Relaxed surfaces of TlIn2F8O2H3 (P21/m)

Miller indices refer to the conventional cell with roughly a = 7.9 Å, b = 7.8 Å, c = 8.2 Å, beta = 118.9°. A slab's termination, or an adsorbate's site, needn't be the most stable one. Unless it was free, the lattice is the bulk crystal's, which may come from another functional.

A (001) slab (32 F, 12 H, 8 In, 8 O and 4 Tl atoms), relaxed in r2SCAN+rVV10:
64
Lattice="7.8747 0 0 0 7.8907 0 0 0 28.6049" pbc="T T F"
H 2.995 5.88 5.857
O 3.874 5.805 6.254
O 1.073 5.851 7.849
H 0.68 5.03 8.175
Tl 3.519 5.823 8.256
H 0.627 6.561 8.332
F 2.489 3.769 8.865
F 2.585 7.87 8.906
F 5.24 7.136 9.015
F 5.134 4.434 9.056
F 6.205 1.864 10.198
F 0.035 4.256 10.283
F 0.12 7.326 10.277
F 2.803 5.799 10.521
In 2.019 3.813 10.831
In 5.911 3.83 10.833
In 5.982 7.769 10.798
In 2.089 7.807 10.87
F 1.443 1.855 11.161
F 4.038 0.333 11.468
F 3.953 3.319 11.475
F 5.74 5.808 11.511
F 6.637 0.417 12.663
F 6.466 3.307 12.739
F 1.586 4.386 12.734
F 1.738 7.272 12.805
H 3.861 2.372 13.295
H 4.156 6.521 13.79
O 3.516 2.046 14.139
O 0.9 1.903 14.325
H 1.904 1.951 14.278
Tl 0.077 3.859 14.297
O 7.212 5.848 14.28
H 6.209 5.896 14.327
Tl 0.161 7.805 14.307
O 4.597 5.991 14.466
H 3.956 2.576 14.815
H 4.251 6.317 15.31
F 6.374 3.326 15.8
F 6.527 0.44 15.871
F 1.475 4.363 15.942
F 1.647 7.253 15.866
F 2.372 1.862 17.094
F 4.074 4.279 17.137
F 4.159 7.264 17.13
F 6.67 5.8 17.444
In 6.023 3.861 17.735
In 2.131 3.824 17.807
In 2.201 7.775 17.772
In 6.094 7.758 17.774
F 5.309 1.853 18.084
F 0.203 0.31 18.322
F 0.118 3.38 18.328
F 1.907 5.809 18.407
F 2.978 0.489 19.548
F 2.872 3.19 19.59
F 5.528 3.925 19.699
F 5.623 7.714 19.74
Tl 4.593 1.878 20.349
H 7.485 2.616 20.273
H 7.432 1.084 20.43
O 7.04 1.905 20.756
O 4.239 1.859 22.351
H 5.117 1.934 22.748

A (20-1) slab (48 F, 18 H, 12 In, 12 O and 6 Tl atoms), relaxed in r2SCAN+rVV10:
96
Lattice="7.8907 0 0 0 14.0889 0 0 0 26.2365" pbc="T T F"
O 5.683 6.302 6.646
H 5.427 5.359 6.721
F 5.033 3.713 7.44
H 1.358 13.923 7.432
F 2.976 11.331 7.452
H 2.503 12.897 7.684
O 2.188 13.806 7.903
F 5.976 10.672 8.501
Tl 5.788 6.867 8.568
F 1.974 3.388 8.687
F 4.228 8.542 8.657
F 7.554 8.452 8.72
F 7.776 5.54 8.76
In 3.92 10.523 9.014
In 4.042 3.614 9.167
F 3.943 5.685 9.342
In 0.023 3.637 9.356
In 7.812 10.342 9.366
H 2.054 14.065 9.375
F 7.629 1.641 9.51
F 4.418 1.607 9.607
F 7.882 12.359 9.573
F 1.929 10.216 9.736
F 4.289 12.425 9.748
F 5.986 3.953 10.006
O 2.041 0.201 10.383
O 5.815 7.42 10.73
H 5.3 8.247 10.854
F 4.45 9.888 11.022
Tl 4.042 0.029 11.117
F 3.364 3.696 11.146
H 6.697 7.605 11.089
Tl 0.127 14.051 11.131
H 2.848 6.495 11.219
F 0.658 4.077 11.268
F 7.322 9.871 11.307
H 1.598 5.707 11.606
O 2.074 6.529 11.798
O 6.063 13.945 11.844
F 3.519 12.425 12.517
F 6.034 3.014 12.559
F 0.5 12.358 12.624
F 0.584 1.51 12.713
H 6.091 0.041 12.837
F 3.665 1.375 12.827
F 1.972 9.906 12.788
In 3.965 10.474 12.982
In 4.039 3.404 13.053
In 0.093 3.441 13.184
In 0.02 10.46 13.255
F 7.61 5.47 13.409
H 2.146 6.804 13.4
F 5.918 11.028 13.449
F 4.529 5.335 13.524
F 4.445 8.576 13.612
F 2.089 3.831 13.677
F 7.464 8.509 13.72
O 6.019 0.316 14.439
O 2.117 6.989 14.393
H 5.543 1.138 14.631
F 3.377 11.063 14.93
H 6.794 0.35 15.017
F 4.603 2.768 14.969
F 7.31 3.149 15.09
Tl 0.097 6.816 15.12
Tl 4.073 6.883 15.105
H 2.752 13.329 15.148
F 0.505 11.046 15.214
H 1.355 12.687 15.383
O 1.869 13.514 15.506
O 5.986 6.645 15.853
F 2.04 2.892 16.231
F 0.344 8.509 16.489
F 5.874 10.718 16.501
F 0.473 5.238 16.629
F 3.684 5.204 16.727
F 3.936 8.575 16.664
F 7.889 1.16 16.894
In 3.969 3.209 16.88
H 6 6.869 16.861
In 3.866 10.592 16.871
In 0.097 3.231 17.07
In 7.866 10.411 17.223
F 3.831 1.305 17.476
F 5.92 3.457 17.55
F 3.609 12.482 17.516
F 0.283 12.392 17.579
F 2.031 10.262 17.736
Tl 1.842 14.067 17.668
O 6.134 7.128 18.334
H 6.448 8.037 18.553
F 1.087 3.132 18.797
H 5.304 7.011 18.805
F 6.921 9.603 18.784
H 1.482 1.486 19.516
O 1.737 0.543 19.591

A (100) slab (32 F, 12 H, 8 In, 8 O and 4 Tl atoms), relaxed in r2SCAN+rVV10 with the first 30 atoms held:
64
Lattice="7.8907 0 0 0 8.0119 0 0 0 28.9438" pbc="T T F"
F 4.368 2.571 11.954
F 7.468 2.571 11.954
F 0.475 5.425 12.018
F 3.47 5.425 12.018
O 5.918 0.095 12.694
H 5.161 0.69 12.716
H 6.675 0.69 12.716
In 0 4.006 13.42
In 3.945 4.006 13.42
F 5.918 4.626 13.366
F 1.973 3.386 13.473
H 1.216 7.322 14.123
H 2.729 7.322 14.123
O 1.973 7.917 14.145
F 4.421 2.587 14.821
F 7.415 2.587 14.821
F 0.423 5.441 14.885
F 3.522 5.441 14.885
H 1.973 0.935 15.425
O 1.973 1.571 16.194
F 4.392 7.791 16.291
F 7.444 7.791 16.291
F 5.918 5.298 16.586
Tl 0 1.877 16.881
Tl 3.945 1.877 16.881
In 0 5.882 16.881
In 3.945 5.882 16.881
F 1.973 6.467 17.175
F 0.447 3.974 17.471
F 3.498 3.974 17.471
O 1.973 3.714 7.406
H 1.186 3.069 7.587
H 2.76 3.069 7.587
F 0.403 1.937 7.979
F 3.543 1.937 7.979
H 1.973 4.466 8.078
O 1.973 5.807 9.069
F 4.457 4.129 9.426
F 7.38 4.129 9.426
F 5.918 1.554 9.739
In 3.947 2.178 9.946
In 7.889 2.178 9.946
Tl 0.126 6.164 9.978
Tl 3.819 6.164 9.978
F 1.973 2.808 10.321
O 5.918 6.607 10.358
F 0.456 0.254 10.571
F 3.489 0.254 10.571
H 5.918 7.223 11.144
O 5.918 2.189 17.59
H 5.918 2.854 18.343
F 4.337 6.385 18.851
F 7.499 6.385 18.851
F 0.412 1.183 18.988
F 3.533 1.183 18.988
O 5.918 3.856 19.64
H 5.156 4.399 19.874
H 6.68 4.399 19.874
F 5.918 0.581 20.44
In 3.993 7.774 20.369
In 7.843 7.774 20.369
F 1.973 7.961 20.857
F 4.314 6.427 21.715
F 7.523 6.427 21.715

A (101) slab (48 F, 18 H, 12 In, 12 O and 6 Tl atoms), relaxed in r2SCAN+rVV10 with the first 36 atoms held:
96
Lattice="7.8907 0 0 0 13.6506 0 0 0 26.5895" pbc="T T F"
Tl 0 3.373 11.263
Tl 3.945 3.373 11.263
In 0 10.198 11.263
In 3.945 10.198 11.263
F 1.973 9.691 11.624
O 5.918 3.984 11.701
F 4.392 1.266 11.818
F 7.444 1.266 11.818
F 0.423 12.178 11.798
F 3.522 12.178 11.798
H 5.918 4.923 12.041
H 5.161 6.984 12.339
H 6.675 6.984 12.339
O 5.918 6.46 12.621
F 4.421 9.686 13.191
F 7.415 9.686 13.191
F 1.973 0.573 13.252
F 5.918 12.917 13.337
In 0 13.571 13.295
In 3.945 13.571 13.295
F 0.475 3.805 13.399
F 3.47 3.805 13.399
O 1.973 7.031 13.968
H 1.216 6.507 14.251
H 2.729 6.507 14.251
H 1.973 8.568 14.549
F 4.368 1.313 14.791
F 7.468 1.313 14.791
F 0.447 12.225 14.772
F 3.498 12.225 14.772
O 1.973 9.506 14.889
F 5.918 3.8 14.965
In 0 3.293 15.326
In 3.945 3.293 15.326
Tl 0 10.118 15.326
Tl 3.945 10.118 15.326
F 2.176 2.626 6.583
H 3.056 1.011 7.101
O 5.673 11.854 7.218
H 4.771 12.153 7.434
O 3.572 0.428 7.688
F 0.654 5.507 7.814
F 3.323 5.494 7.811
H 4.339 0.968 7.91
F 4.574 8.329 7.913
F 7.199 8.339 7.927
In 1.989 3.901 8.058
Tl 5.922 10.089 8.165
F 0.342 3.144 9.035
F 3.647 3.103 9.045
H 2.598 0.373 9.134
In 3.934 6.887 9.225
In 7.888 6.879 9.232
F 0.014 10.521 9.241
F 5.914 6.176 9.284
F 1.96 7.601 9.263
F 3.887 10.566 9.263
O 1.995 0.435 9.912
H 2.17 13.314 10.463
H 1.988 1.748 10.66
F 0.483 5.494 10.687
F 3.432 5.48 10.656
F 4.415 8.193 10.794
F 7.415 8.194 10.795
F 5.917 10.722 10.887
O 1.973 2.648 11.157
O 5.919 10.843 15.432
F 1.972 2.769 15.703
F 0.469 5.298 15.795
F 3.469 5.296 15.794
F 4.428 7.997 15.902
F 7.377 8.011 15.934
H 5.933 11.742 15.93
H 6.116 0.177 16.127
O 5.94 13.056 16.678
F 7.832 2.925 17.327
F 3.96 2.97 17.348
F 5.905 5.889 17.326
F 1.969 7.315 17.306
In 3.942 6.612 17.357
In 7.879 6.604 17.364
F 7.592 10.387 17.545
H 6.543 13.118 17.456
F 4.287 10.347 17.555
Tl 1.977 3.402 18.424
In 5.935 9.589 18.531
F 0.629 5.162 18.676
F 3.254 5.152 18.663
H 0.394 12.523 18.679
F 4.599 7.984 18.776
F 7.268 7.997 18.779
O 7.518 13.063 18.902
H 0.826 1.338 19.156
O 1.728 1.637 19.371
H 7.001 12.48 19.489
F 6.121 10.865 20.007

A (101) slab (80 F, 30 H, 20 In, 20 O and 10 Tl atoms), relaxed in r2SCAN+rVV10 with the first 62 atoms held:
160
Lattice="7.8907 0 0 0 13.6506 0 0 0 34.7159" pbc="T T F"
F 5.918 12.917 13.337
F 0.475 3.805 13.399
F 3.47 3.805 13.399
O 1.973 7.031 13.968
H 1.216 6.507 14.251
H 2.729 6.507 14.251
H 1.973 8.568 14.549
F 4.368 1.313 14.791
F 7.468 1.313 14.791
F 0.447 12.225 14.772
F 3.498 12.225 14.772
O 1.973 9.506 14.889
F 5.918 3.8 14.965
In 0 3.293 15.326
In 3.945 3.293 15.326
Tl 0 10.118 15.326
Tl 3.945 10.118 15.326
F 1.973 2.786 15.687
O 5.918 10.73 15.764
F 0.423 5.273 15.861
F 3.522 5.273 15.861
F 4.392 8.011 15.881
F 7.444 8.011 15.881
H 5.918 11.668 16.104
H 5.161 0.078 16.402
H 6.675 0.078 16.402
O 5.918 13.205 16.685
F 4.421 2.781 17.254
F 7.415 2.781 17.254
F 1.973 7.319 17.315
F 5.918 6.012 17.401
In 0 6.666 17.358
In 3.945 6.666 17.358
F 0.475 10.55 17.462
F 3.47 10.55 17.462
O 1.973 0.126 18.031
H 1.216 13.253 18.314
H 2.729 13.253 18.314
H 1.973 1.663 18.612
F 0.447 5.32 18.835
F 3.498 5.32 18.835
F 4.368 8.058 18.854
F 7.468 8.058 18.854
O 1.973 2.601 18.952
F 5.918 10.545 19.029
Tl 0 3.213 19.39
Tl 3.945 3.213 19.39
In 0 10.038 19.39
In 3.945 10.038 19.39
O 5.918 3.825 19.827
F 1.973 9.531 19.75
F 4.392 1.106 19.944
F 7.444 1.106 19.944
F 0.423 12.018 19.925
F 3.522 12.018 19.925
H 5.918 4.763 20.167
H 5.161 6.824 20.465
H 6.675 6.824 20.465
O 5.918 6.3 20.748
F 4.421 9.526 21.317
F 7.415 9.526 21.317
F 1.973 0.414 21.378
F 2.176 2.617 6.491
O 5.52 11.602 6.687
H 3.004 0.983 7.048
H 4.772 12.074 7.093
O 3.525 0.418 7.649
F 0.622 5.457 7.771
F 3.324 5.463 7.755
F 4.502 8.285 7.823
F 7.229 8.318 7.84
H 4.252 0.997 7.905
Tl 5.884 10.021 7.895
In 1.99 3.879 7.977
F 0.431 3.067 9.037
F 3.576 3.061 9.045
H 2.573 0.33 9.133
F 5.896 6.183 9.193
In 3.912 6.859 9.18
In 7.87 6.853 9.18
F 1.941 7.558 9.174
F 4.215 10.638 9.313
F 7.527 10.599 9.295
O 2.031 0.354 9.955
H 2.312 13.253 10.493
F 0.474 5.473 10.642
F 3.421 5.462 10.622
H 2.011 1.676 10.712
F 4.408 8.188 10.727
F 7.381 8.188 10.724
F 1.944 9.721 11.153
O 1.991 2.54 11.268
Tl 0.043 3.338 11.255
Tl 3.933 3.35 11.268
In 3.946 10.174 11.295
In 7.831 10.175 11.294
O 5.93 4.017 11.378
F 5.889 10.834 11.449
F 4.483 1.245 11.812
F 7.348 1.266 11.836
H 5.929 4.958 11.758
F 3.409 12.131 11.84
F 0.508 12.087 11.891
H 5.15 6.93 12.178
H 6.667 6.925 12.223
O 5.899 6.382 12.454
F 4.237 9.482 13.199
F 7.563 9.469 13.204
F 1.977 0.555 13.277
In 0.002 13.568 13.279
In 3.95 13.569 13.285
F 5.922 12.776 21.439
In 0.005 13.412 21.431
In 3.947 13.414 21.437
F 0.291 3.849 21.516
F 3.617 3.862 21.512
O 1.954 6.949 22.262
H 1.205 6.401 22.538
H 2.722 6.406 22.493
F 4.453 1.244 22.825
F 7.355 1.2 22.875
F 0.538 12.086 22.904
F 3.402 12.065 22.879
H 1.983 8.373 22.958
F 1.944 2.498 23.267
O 1.985 9.314 23.338
In 0.001 3.157 23.421
In 3.885 3.156 23.422
Tl 7.878 9.981 23.448
O 5.936 10.791 23.448
Tl 3.988 9.993 23.461
F 5.89 3.61 23.563
F 0.463 5.143 23.989
F 3.436 5.144 23.992
H 5.956 11.655 24.004
F 4.419 7.858 24.074
F 7.366 7.87 24.094
H 6.257 0.079 24.223
O 5.976 12.978 24.76
F 0.269 2.693 25.403
F 3.582 2.733 25.421
F 5.886 5.774 25.542
In 3.925 6.478 25.536
In 7.858 6.472 25.536
F 1.951 7.149 25.522
H 6.518 13.001 25.583
F 4.377 10.264 25.679
F 7.522 10.27 25.671
In 5.935 9.452 26.739
Tl 1.939 3.31 26.821
H 0.306 12.334 26.811
F 0.557 5.046 26.893
F 3.283 5.013 26.875
F 4.568 7.874 26.945
F 7.27 7.868 26.961
O 7.47 12.913 27.067
H 0.826 1.257 27.622
H 6.949 12.348 27.668
O 1.575 1.729 28.029
F 6.121 10.714 28.225

A (100) slab (48 F, 18 H, 12 In, 12 O and 6 Tl atoms), relaxed in r2SCAN+rVV10 with the first 41 atoms held:
96
Lattice="7.8907 0 0 0 8.0119 0 0 0 35.8666" pbc="T T F"
F 1.973 3.386 13.473
H 1.216 7.322 14.123
H 2.729 7.322 14.123
O 1.973 7.917 14.145
F 4.421 2.587 14.821
F 7.415 2.587 14.821
F 0.423 5.441 14.885
F 3.522 5.441 14.885
H 1.973 0.935 15.425
O 1.973 1.571 16.194
F 4.392 7.791 16.291
F 7.444 7.791 16.291
F 5.918 5.298 16.586
Tl 0 1.877 16.881
Tl 3.945 1.877 16.881
In 0 5.882 16.881
In 3.945 5.882 16.881
F 1.973 6.467 17.175
F 0.447 3.974 17.471
F 3.498 3.974 17.471
O 5.918 2.182 17.568
H 5.918 2.818 18.337
F 0.475 1.166 18.941
F 3.47 1.166 18.941
F 4.368 6.324 18.877
F 7.468 6.324 18.877
O 5.918 3.848 19.617
H 5.161 4.443 19.639
H 6.675 4.443 19.639
F 5.918 0.367 20.288
In 0 7.759 20.342
In 3.945 7.759 20.342
F 1.973 7.139 20.396
H 1.216 3.063 21.046
H 2.729 3.063 21.046
O 1.973 3.658 21.068
F 4.421 6.34 21.744
F 7.415 6.34 21.744
F 0.423 1.182 21.808
F 3.522 1.182 21.808
H 1.973 4.688 22.347
O 1.973 3.758 7.402
H 1.187 3.109 7.573
H 2.758 3.109 7.573
F 0.408 1.97 7.956
F 3.537 1.97 7.956
H 1.973 4.497 8.088
O 1.973 5.809 9.108
F 4.461 4.141 9.434
F 7.376 4.141 9.434
F 5.918 1.579 9.714
In 0.001 2.191 9.924
In 3.944 2.191 9.924
Tl 0.125 6.167 10.006
Tl 3.82 6.167 10.006
F 1.973 2.823 10.315
O 5.918 6.635 10.298
F 0.455 0.276 10.562
F 3.491 0.276 10.562
H 5.918 7.285 11.068
F 4.37 2.602 11.939
F 7.466 2.602 11.939
F 0.477 5.499 12.08
F 3.469 5.499 12.08
O 5.918 0.144 12.459
H 5.16 0.743 12.502
H 6.676 0.743 12.502
F 5.918 4.646 13.34
In 3.947 4.007 13.423
In 7.889 4.007 13.423
F 4.38 3.569 23.149
F 7.456 3.569 23.149
O 1.973 5.33 23.125
F 5.918 1.035 23.441
In 3.956 1.649 23.776
In 7.88 1.649 23.776
Tl 3.951 5.652 23.825
Tl 7.885 5.652 23.825
F 1.973 2.233 24.122
F 0.461 7.757 24.392
F 3.484 7.757 24.392
O 5.918 5.962 24.559
H 5.918 6.633 25.303
F 4.404 2.217 25.703
F 7.432 2.217 25.703
F 0.393 4.971 25.95
F 3.553 4.971 25.95
O 5.918 7.681 26.605
H 5.157 0.17 26.923
H 6.679 0.17 26.923
In 3.993 3.5 27.282
In 7.843 3.5 27.282
F 5.918 4.308 27.481
F 1.973 3.689 27.79
F 4.285 2.031 28.511
F 7.551 2.031 28.511
